Relaxed structures from a DFT study of P on N's site next to interstitial F in GaN (P63mc)

They can include metastable forms and reference structures, such as a clean host or a free molecule. Learned potentials proposed many of the starting structures, and made any amorphous part.

A periodic cell (FGa78N77P, charge -1), relaxed in DD-r2SCAN (18.4% exact exchange):
157
Lattice="11.0986 -2.7462 5.1569 -1.5855 -8.2385 10.3138 6.342 -5.4924 -10.3138" pbc="T T T"
N 7.925 -6.403 -8.367
Ga 6.331 -7.323 -7.758
N 6.336 -7.316 -5.829
N 9.541 -7.331 -5.816
N 12.681 -7.312 -5.772
N 4.743 -4.585 -5.828
Ga 9.515 -9.149 -5.15
Ga 4.734 -6.419 -5.196
Ga 7.94 -6.429 -5.226
Ga 6.35 -9.122 -5.15
Ga 11.095 -6.401 -5.145
N 4.665 -6.459 -3.301
N 7.979 -6.476 -3.333
N 6.305 -3.583 -3.336
N 6.341 -9.155 -3.213
N 9.521 -9.168 -3.21
N 15.841 -9.16 -3.232
N 12.678 -9.149 -3.224
N 11.105 -6.398 -3.2
N 3.158 -3.658 -3.216
Ga 7.91 -4.586 -2.821
Ga 4.76 -10.055 -2.574
Ga 7.924 -10.059 -2.574
Ga 11.103 -10.076 -2.582
Ga 14.256 -10.075 -2.598
Ga 6.328 -7.296 -2.582
Ga 9.514 -7.328 -2.587
Ga 12.681 -7.321 -2.574
Ga 15.841 -7.332 -2.599
Ga 4.764 -4.599 -2.585
F 6.29 -5.517 -1.835
N 14.246 -10.081 -0.668
N 6.331 -12.812 -0.628
N 4.728 -10.105 -0.633
N 7.932 -10.095 -0.63
N 11.116 -10.098 -0.64
N 6.306 -7.48 -0.575
N 9.551 -7.396 -0.634
N 3.167 -7.321 -0.645
N 12.685 -7.325 -0.631
N 11.217 -4.564 -0.623
N 4.596 -4.525 -0.575
P 8.039 -4.515 -0.588
N 3.147 -1.81 -0.625
Ga 4.741 -11.913 0.009
Ga 7.925 -11.907 0.001
Ga 11.11 -11.916 -0.005
Ga 14.266 -11.897 -0.003
Ga 6.32 -9.244 0.029
Ga 9.535 -9.204 -0.002
Ga 12.683 -9.157 -0.005
Ga 4.77 -6.398 -0.011
Ga 11.095 -6.402 0.003
Ga 14.275 -6.414 0
Ga 3.073 -3.636 0.033
Ga 1.575 -0.903 0.009
Ga 7.912 -6.629 0.07
Ga 6.143 -3.571 0.07
N 9.51 -14.642 1.938
N 4.749 -11.904 1.947
N 7.929 -11.903 1.943
N 11.099 -11.907 1.94
N 14.256 -11.92 1.941
N 9.514 -9.167 1.945
N 12.657 -9.157 1.939
N 3.169 -9.148 1.934
N 1.587 -6.402 1.945
N 6.339 -9.182 1.966
N 7.926 -6.457 2.01
N 4.756 -6.408 1.952
N 11.091 -6.404 1.952
N 3.137 -3.656 1.972
N 6.298 -3.641 2.011
N 9.581 -3.625 2.059
Ga 7.931 -4.576 2.537
Ga 6.341 -12.811 2.569
Ga 9.516 -12.818 2.57
Ga 12.679 -12.825 2.577
Ga 4.747 -10.068 2.571
Ga 7.93 -10.071 2.579
Ga 11.093 -10.079 2.582
Ga 14.244 -10.081 2.559
Ga 3.172 -7.319 2.576
Ga 6.323 -7.345 2.598
Ga 9.524 -7.34 2.601
Ga 12.681 -7.327 2.574
Ga 1.568 -4.576 2.596
Ga 4.726 -4.583 2.598
Ga 11.138 -4.587 2.623
Ga 3.174 -1.828 2.572
Ga 6.333 -1.816 2.605
N 6.349 -12.807 4.503
N 9.53 -12.82 4.505
N 12.681 -12.814 4.521
N 1.636 -10.073 4.52
N 7.938 -10.056 4.513
N 11.098 -10.073 4.526
N 4.766 -10.044 4.494
N 3.174 -7.317 4.523
N 6.33 -7.333 4.539
N 9.503 -7.332 4.538
N 12.631 -7.327 4.519
N 1.584 -4.566 4.535
N 4.748 -4.584 4.539
N 7.918 -4.582 4.504
N 14.253 -15.557 4.552
N 11.1 -4.584 4.555
Ga 4.734 -11.88 5.086
Ga 7.953 -11.888 5.112
Ga 14.267 -11.892 5.147
Ga 7.915 -6.41 5.144
Ga 6.338 -3.661 5.144
Ga 9.496 -3.669 5.139
Ga 12.674 -14.636 5.17
Ga 11.101 -11.899 5.161
Ga 6.349 -9.163 5.164
Ga 9.518 -9.157 5.169
Ga 12.686 -9.153 5.154
Ga 3.197 -9.146 5.162
Ga 1.601 -6.393 5.166
Ga 4.756 -6.411 5.167
Ga 11.073 -6.416 5.17
N 7.98 -11.874 7.026
N 12.676 -14.639 7.105
N 11.111 -11.895 7.104
N 6.358 -9.158 7.11
N 3.17 -9.137 7.103
N 9.524 -9.148 7.11
N 1.588 -6.401 7.107
N 4.762 -6.416 7.108
N 7.923 -6.412 7.09
N 11.09 -6.41 7.104
Ga 9.515 -12.802 7.743
Ga 12.692 -12.811 7.736
Ga 1.601 -10.075 7.744
Ga 4.758 -10.068 7.725
Ga 7.942 -10.081 7.743
Ga 11.106 -10.066 7.74
Ga 0.006 -7.317 7.742
Ga 3.17 -7.316 7.738
Ga 6.347 -7.332 7.738
Ga 9.507 -7.317 7.736
N 11.123 -10.055 9.689
N 4.718 -10.009 9.677
N 8 -9.983 9.691
N 3.164 -7.306 9.679
N 6.349 -7.337 9.681
N 9.53 -7.28 9.677
Ga 11.185 -11.891 10.325
Ga 6.349 -9.172 10.317
Ga 3.146 -9.122 10.31
Ga 9.563 -9.087 10.323
Ga 8.205 -11.746 10.458
N 11.119 -11.894 12.27
N 6.341 -9.166 12.267
N 9.525 -9.141 12.267
Ga 7.938 -10.034 12.936

A periodic cell (FGa78N77P, charge +3), relaxed in r2SCAN:
157
Lattice="11.1433 -2.7573 5.1844 -1.5919 -8.2718 10.3687 6.3676 -5.5145 -10.3687" pbc="T T T"
N 7.97 -6.444 -8.411
Ga 6.369 -7.371 -7.804
N 6.372 -7.373 -5.857
N 9.572 -7.368 -5.83
N 4.75 -4.61 -5.795
N 12.726 -7.326 -5.728
Ga 6.382 -9.205 -5.19
Ga 4.776 -6.49 -5.246
Ga 7.964 -6.506 -5.237
Ga 11.123 -6.413 -5.149
N 4.747 -6.521 -3.303
N 7.959 -6.501 -3.276
N 3.085 -3.628 -3.299
N 6.364 -9.206 -3.238
N 9.553 -9.206 -3.233
N 12.728 -9.194 -3.238
N 15.915 -9.205 -3.228
N 11.123 -6.417 -3.206
Ga 8.077 -4.665 -2.934
Ga 4.503 -4.722 -2.832
N 6.355 -3.77 -2.655
Ga 4.774 -10.12 -2.585
Ga 7.958 -10.116 -2.592
Ga 11.145 -10.117 -2.593
Ga 14.311 -10.12 -2.609
Ga 6.346 -7.381 -2.595
Ga 9.564 -7.387 -2.594
Ga 12.718 -7.361 -2.604
Ga 15.89 -7.378 -2.618
P 6.246 -4.656 -1.107
N 4.567 -4.8 -0.822
F 8.673 -4.741 -0.832
N 14.315 -10.095 -0.664
N 3.113 -7.427 -0.655
N 12.705 -7.35 -0.657
N 6.367 -12.873 -0.619
N 4.743 -10.165 -0.629
N 7.953 -10.113 -0.64
N 11.141 -10.096 -0.644
N 6.291 -7.49 -0.637
N 9.526 -7.361 -0.645
N 11.271 -4.576 -0.631
N 3.213 -1.835 -0.63
Ga 14.268 -6.402 -0.063
Ga 4.767 -11.983 0.023
Ga 7.947 -11.927 0.007
Ga 11.147 -11.919 0.004
Ga 14.351 -11.912 -0.002
Ga 6.336 -9.291 0.012
Ga 9.55 -9.21 -0.003
Ga 12.728 -9.183 -0.012
Ga 4.684 -6.601 0.019
Ga 7.883 -6.627 -0.003
Ga 11.126 -6.422 -0.008
Ga 3.143 -3.67 -0.013
Ga 1.593 -0.925 0.002
Ga 6.499 -3.127 0.385
N 14.327 -11.969 1.948
N 9.538 -9.177 1.945
N 12.727 -9.184 1.943
N 1.596 -6.43 1.946
N 4.766 -6.427 1.942
N 7.922 -6.399 1.905
N 11.106 -6.416 1.94
N 3.2 -3.679 1.926
N 9.546 -14.676 1.99
N 4.775 -11.959 2.008
N 7.956 -11.933 1.968
N 11.145 -11.935 1.956
N 3.191 -9.185 1.955
N 6.363 -9.191 1.961
N 9.558 -3.658 1.958
N 6.373 -3.575 2.152
Ga 6.395 -12.886 2.566
Ga 9.554 -12.833 2.605
Ga 12.733 -12.842 2.616
Ga 14.282 -10.155 2.583
Ga 4.774 -10.088 2.574
Ga 7.957 -10.092 2.594
Ga 11.129 -10.097 2.59
Ga 3.169 -7.351 2.607
Ga 6.346 -7.352 2.597
Ga 12.667 -7.355 2.582
Ga 9.529 -7.342 2.578
Ga 1.594 -4.597 2.582
Ga 4.755 -4.602 2.61
Ga 7.981 -4.591 2.619
Ga 11.165 -4.596 2.61
Ga 3.196 -1.847 2.593
Ga 6.36 -1.71 2.744
N 9.56 -12.861 4.549
N 1.643 -10.091 4.538
N 7.96 -10.087 4.542
N 11.127 -10.105 4.539
N 6.365 -7.357 4.542
N 12.719 -7.355 4.529
N 9.538 -7.344 4.524
N 1.607 -4.593 4.533
N 4.78 -4.604 4.546
N 7.963 -4.602 4.549
N 11.149 -4.597 4.55
N 14.315 -15.639 4.578
N 6.389 -12.884 4.596
N 12.714 -12.885 4.559
N 4.791 -10.106 4.568
N 3.195 -7.357 4.554
Ga 4.767 -11.957 4.851
Ga 8.012 -11.905 5.144
Ga 12.737 -14.7 5.228
Ga 14.3 -11.997 5.19
Ga 11.147 -11.936 5.189
Ga 3.205 -9.18 5.209
Ga 6.384 -9.181 5.202
Ga 9.554 -9.174 5.181
Ga 12.712 -9.197 5.18
Ga 1.608 -6.422 5.187
Ga 4.78 -6.435 5.194
Ga 7.956 -6.438 5.185
Ga 11.129 -6.44 5.176
Ga 3.193 -3.69 5.188
Ga 6.365 -3.68 5.186
Ga 9.551 -3.691 5.192
N 8.009 -11.916 7.107
N 11.16 -11.933 7.137
N 9.553 -9.184 7.136
N 1.593 -6.437 7.137
N 4.779 -6.441 7.141
N 7.961 -6.442 7.128
N 11.148 -6.443 7.121
N 12.73 -14.698 7.172
N 3.2 -9.201 7.161
N 6.361 -9.205 7.156
Ga 9.598 -12.857 7.787
Ga 12.745 -12.849 7.777
Ga 1.596 -10.087 7.789
Ga 7.97 -10.084 7.779
Ga 11.149 -10.097 7.777
Ga 0.005 -7.342 7.792
Ga 3.183 -7.335 7.784
Ga 6.373 -7.339 7.778
Ga 9.556 -7.346 7.77
Ga 4.778 -10.039 7.88
N 7.967 -10.074 9.739
N 11.16 -10.093 9.731
N 3.168 -7.289 9.733
N 6.395 -7.276 9.725
N 9.559 -7.334 9.722
N 4.795 -9.818 9.805
Ga 11.238 -11.919 10.385
Ga 3.127 -9.071 10.42
Ga 9.596 -9.145 10.378
Ga 6.451 -9.041 10.427
Ga 8.274 -11.804 10.453
N 11.155 -11.935 12.335
N 9.553 -9.197 12.327
N 6.376 -9.174 12.365
Ga 7.966 -10.084 13.006

A periodic cell (FGa78N77P, charge +1), relaxed in r2SCAN:
157
Lattice="11.1433 -2.7573 5.1844 -1.5919 -8.2718 10.3687 6.3676 -5.5145 -10.3687" pbc="T T T"
N 7.949 -6.441 -8.411
Ga 6.358 -7.354 -7.775
N 6.338 -7.37 -5.812
N 9.54 -7.351 -5.821
N 12.732 -7.335 -5.841
N 4.77 -4.593 -5.816
Ga 6.356 -9.218 -5.187
Ga 9.549 -9.185 -5.179
Ga 4.748 -6.43 -5.187
Ga 7.939 -6.449 -5.173
Ga 11.133 -6.43 -5.187
N 12.704 -9.154 -3.285
N 15.949 -9.163 -3.279
N 6.421 -9.221 -3.211
N 9.574 -9.183 -3.23
N 4.778 -6.377 -3.213
N 7.941 -6.446 -3.221
N 11.13 -6.425 -3.237
N 3.188 -3.671 -3.231
N 6.384 -3.664 -3.236
Ga 14.323 -10.001 -2.732
Ga 8.019 -10.115 -2.582
Ga 11.155 -10.098 -2.602
Ga 6.349 -7.365 -2.572
Ga 9.545 -7.348 -2.59
Ga 12.72 -7.331 -2.601
Ga 15.91 -7.347 -2.577
Ga 7.959 -4.604 -2.591
Ga 4.802 -4.548 -2.585
Ga 5.057 -10.303 -2.371
Ga 14.345 -11.938 -0.754
N 14.303 -10.016 -0.806
N 6.373 -12.882 -0.639
N 7.984 -10.111 -0.625
N 11.156 -10.103 -0.646
N 6.365 -7.354 -0.616
N 9.551 -7.351 -0.638
N 12.728 -7.335 -0.648
N 4.786 -4.581 -0.63
N 7.961 -4.594 -0.638
N 11.142 -4.589 -0.644
N 3.187 -1.841 -0.641
N 4.863 -10.153 -0.464
N 3.186 -7.257 -0.466
Ga 7.956 -11.953 0
Ga 11.127 -11.937 -0.028
Ga 3.223 -9.168 0.025
Ga 9.568 -9.185 0.007
Ga 12.742 -9.175 -0.024
Ga 7.964 -6.43 0.004
Ga 11.137 -6.424 -0.008
Ga 14.324 -6.429 -0.001
Ga 3.187 -3.674 0.003
Ga 6.375 -3.67 -0.001
Ga 1.599 -0.929 0.005
Ga 4.792 -11.997 0.072
Ga 6.427 -9.174 0.075
Ga 4.818 -6.396 0.073
F 15.13 -11.487 0.96
N 9.53 -14.713 1.948
N 7.91 -11.949 1.949
N 11.026 -11.943 1.923
N 12.709 -9.122 1.941
N 11.118 -6.409 1.944
N 9.544 -3.665 1.948
N 4.767 -11.962 2.001
N 3.184 -9.192 1.963
N 6.385 -9.175 2.008
N 9.555 -9.19 1.96
N 1.571 -6.422 1.999
N 4.789 -6.437 2.007
N 7.961 -6.432 1.96
N 3.182 -3.681 1.954
N 6.354 -3.711 1.951
P 14.335 -11.943 2.353
Ga 12.43 -13.037 2.58
Ga 6.349 -12.884 2.616
Ga 9.467 -12.876 2.59
Ga 4.782 -10.11 2.595
Ga 7.966 -10.118 2.598
Ga 11.152 -10.105 2.585
Ga 3.178 -7.352 2.596
Ga 6.382 -7.343 2.63
Ga 9.547 -7.35 2.592
Ga 12.707 -7.289 2.582
Ga 1.598 -4.585 2.61
Ga 4.763 -4.601 2.601
Ga 7.962 -4.597 2.589
Ga 11.137 -4.578 2.575
Ga 6.317 -1.895 2.581
Ga 3.167 -1.847 2.595
Ga 14.3 -9.768 2.811
N 14.336 -15.605 4.533
N 9.553 -12.864 4.54
N 12.748 -12.858 4.524
N 1.597 -10.112 4.54
N 4.774 -10.113 4.544
N 7.96 -10.128 4.54
N 11.165 -10.109 4.533
N 3.181 -7.356 4.546
N 12.737 -7.34 4.534
N 4.766 -4.588 4.542
N 11.15 -4.582 4.521
N 6.364 -12.882 4.562
N 9.553 -7.352 4.554
N 6.373 -7.348 4.581
N 1.596 -4.594 4.557
N 7.96 -4.59 4.551
Ga 9.553 -9.215 5.145
Ga 6.35 -3.659 5.148
Ga 9.567 -3.661 5.146
Ga 12.744 -14.71 5.184
Ga 4.774 -11.95 5.183
Ga 7.954 -11.96 5.193
Ga 11.142 -11.937 5.186
Ga 3.185 -9.193 5.18
Ga 6.37 -9.208 5.164
Ga 1.591 -6.437 5.183
Ga 4.761 -6.424 5.167
Ga 7.964 -6.429 5.186
Ga 11.156 -6.411 5.152
Ga 12.7 -9.149 5.253
N 12.732 -14.706 7.129
N 7.956 -11.957 7.14
N 11.148 -11.958 7.131
N 3.189 -9.193 7.132
N 6.37 -9.215 7.115
N 9.558 -9.245 7.083
N 1.595 -6.439 7.139
N 4.753 -6.419 7.118
N 11.176 -6.416 7.094
N 7.965 -6.43 7.188
Ga 9.641 -7.417 7.637
Ga 6.3 -7.391 7.68
Ga 9.55 -12.866 7.774
Ga 12.738 -12.871 7.777
Ga 1.603 -10.115 7.777
Ga 4.775 -10.112 7.769
Ga 7.963 -10.121 7.763
Ga 11.142 -10.13 7.788
Ga 0.035 -7.411 7.774
Ga 3.177 -7.36 7.769
N 9.619 -7.425 9.564
N 4.773 -10.107 9.718
N 7.965 -10.108 9.719
N 11.148 -10.124 9.733
N 3.18 -7.356 9.719
N 6.34 -7.366 9.674
Ga 6.37 -9.205 10.339
Ga 11.149 -11.959 10.362
Ga 7.96 -11.947 10.363
Ga 3.181 -9.192 10.363
Ga 9.56 -9.197 10.35
N 11.157 -11.978 12.31
N 6.312 -9.283 12.289
N 9.593 -9.248 12.315
Ga 7.96 -10.101 12.953

A periodic cell (FGa78N77P, charge -1), relaxed in r2SCAN:
157
Lattice="11.1433 -2.7573 5.1844 -1.5919 -8.2718 10.3687 6.3676 -5.5145 -10.3687" pbc="T T T"
N 7.957 -6.429 -8.413
Ga 6.356 -7.352 -7.797
N 6.362 -7.345 -5.86
N 4.762 -4.603 -5.859
N 9.58 -7.36 -5.848
N 12.733 -7.342 -5.804
Ga 7.972 -6.454 -5.251
Ga 6.376 -9.16 -5.177
Ga 9.553 -9.186 -5.177
Ga 4.753 -6.445 -5.222
Ga 11.14 -6.427 -5.172
N 8.011 -6.502 -3.351
N 6.331 -3.598 -3.353
N 4.685 -6.484 -3.319
N 6.367 -9.193 -3.232
N 9.559 -9.205 -3.228
N 12.729 -9.186 -3.242
N 15.905 -9.197 -3.25
N 11.15 -6.424 -3.218
N 3.17 -3.672 -3.235
Ga 7.945 -4.603 -2.832
Ga 4.779 -10.097 -2.587
Ga 7.956 -10.101 -2.587
Ga 11.148 -10.117 -2.595
Ga 14.313 -10.116 -2.611
Ga 9.552 -7.357 -2.6
Ga 12.732 -7.351 -2.586
Ga 15.906 -7.361 -2.612
Ga 6.353 -7.328 -2.596
Ga 4.781 -4.616 -2.598
F 6.314 -5.54 -1.84
N 14.304 -10.122 -0.672
N 6.357 -12.863 -0.633
N 4.747 -10.146 -0.637
N 7.964 -10.136 -0.634
N 11.161 -10.138 -0.645
N 6.332 -7.512 -0.579
N 9.589 -7.425 -0.639
N 12.736 -7.354 -0.635
N 3.18 -7.35 -0.65
N 11.262 -4.583 -0.628
N 4.613 -4.542 -0.578
P 8.071 -4.534 -0.591
N 3.16 -1.817 -0.629
Ga 4.76 -11.961 0.01
Ga 7.957 -11.955 0.002
Ga 11.155 -11.964 -0.004
Ga 14.323 -11.946 -0.002
Ga 6.346 -9.282 0.031
Ga 9.573 -9.241 -0.001
Ga 12.734 -9.194 -0.005
Ga 4.789 -6.423 -0.01
Ga 11.139 -6.428 0.004
Ga 14.333 -6.439 0.001
Ga 3.084 -3.65 0.035
Ga 1.581 -0.906 0.01
Ga 7.943 -6.654 0.07
Ga 6.169 -3.586 0.07
N 9.548 -14.701 1.947
N 11.144 -11.955 1.949
N 3.182 -9.184 1.943
N 12.708 -9.194 1.948
N 4.768 -11.952 1.956
N 7.962 -11.951 1.953
N 14.313 -11.968 1.951
N 6.365 -9.219 1.976
N 9.552 -9.204 1.954
N 7.957 -6.483 2.019
N 1.594 -6.427 1.955
N 4.776 -6.434 1.961
N 11.135 -6.429 1.961
N 3.15 -3.67 1.983
N 6.324 -3.656 2.021
N 9.619 -3.64 2.069
Ga 6.366 -12.863 2.584
Ga 9.555 -12.87 2.584
Ga 12.73 -12.877 2.592
Ga 4.766 -10.108 2.586
Ga 7.962 -10.112 2.594
Ga 11.138 -10.119 2.596
Ga 14.301 -10.121 2.573
Ga 6.349 -7.375 2.613
Ga 9.562 -7.37 2.616
Ga 12.732 -7.356 2.589
Ga 3.185 -7.349 2.59
Ga 1.574 -4.594 2.611
Ga 4.745 -4.601 2.613
Ga 7.963 -4.595 2.551
Ga 11.183 -4.605 2.638
Ga 3.187 -1.835 2.587
Ga 6.359 -1.824 2.619
N 6.375 -12.858 4.527
N 9.568 -12.872 4.528
N 12.732 -12.865 4.544
N 1.643 -10.113 4.543
N 4.785 -10.084 4.518
N 7.97 -10.096 4.536
N 11.143 -10.113 4.549
N 12.682 -7.356 4.542
N 3.187 -7.346 4.547
N 7.95 -4.601 4.526
N 14.311 -15.62 4.576
N 6.355 -7.362 4.563
N 9.541 -7.361 4.561
N 1.591 -4.585 4.558
N 4.767 -4.603 4.563
N 11.145 -4.603 4.578
Ga 4.753 -11.927 5.116
Ga 7.985 -11.935 5.14
Ga 12.725 -14.695 5.199
Ga 11.146 -11.947 5.189
Ga 14.325 -11.94 5.175
Ga 3.21 -9.183 5.19
Ga 6.375 -9.2 5.192
Ga 9.556 -9.194 5.198
Ga 12.738 -9.19 5.182
Ga 1.608 -6.419 5.194
Ga 4.775 -6.437 5.196
Ga 7.947 -6.436 5.172
Ga 11.117 -6.442 5.198
Ga 6.364 -3.676 5.172
Ga 9.534 -3.684 5.168
N 12.728 -14.698 7.142
N 8.014 -11.921 7.063
N 11.156 -11.942 7.14
N 3.183 -9.175 7.14
N 6.383 -9.195 7.147
N 9.563 -9.184 7.146
N 1.595 -6.427 7.144
N 4.781 -6.442 7.145
N 7.955 -6.438 7.127
N 11.135 -6.436 7.141
Ga 9.554 -12.853 7.785
Ga 12.743 -12.863 7.778
Ga 1.607 -10.115 7.786
Ga 4.777 -10.109 7.766
Ga 7.975 -10.121 7.784
Ga 11.151 -10.106 7.782
Ga 6.373 -7.362 7.78
Ga 0.006 -7.346 7.784
Ga 3.183 -7.346 7.78
Ga 9.545 -7.346 7.778
N 11.168 -10.096 9.739
N 4.737 -10.05 9.727
N 8.032 -10.023 9.741
N 6.375 -7.367 9.732
N 3.177 -7.335 9.729
N 9.568 -7.309 9.727
Ga 11.229 -11.939 10.381
Ga 3.159 -9.159 10.366
Ga 6.374 -9.209 10.373
Ga 9.601 -9.124 10.379
Ga 8.236 -11.795 10.512
N 11.164 -11.942 12.334
N 6.366 -9.204 12.331
N 9.563 -9.178 12.331
Ga 7.97 -10.075 13.005
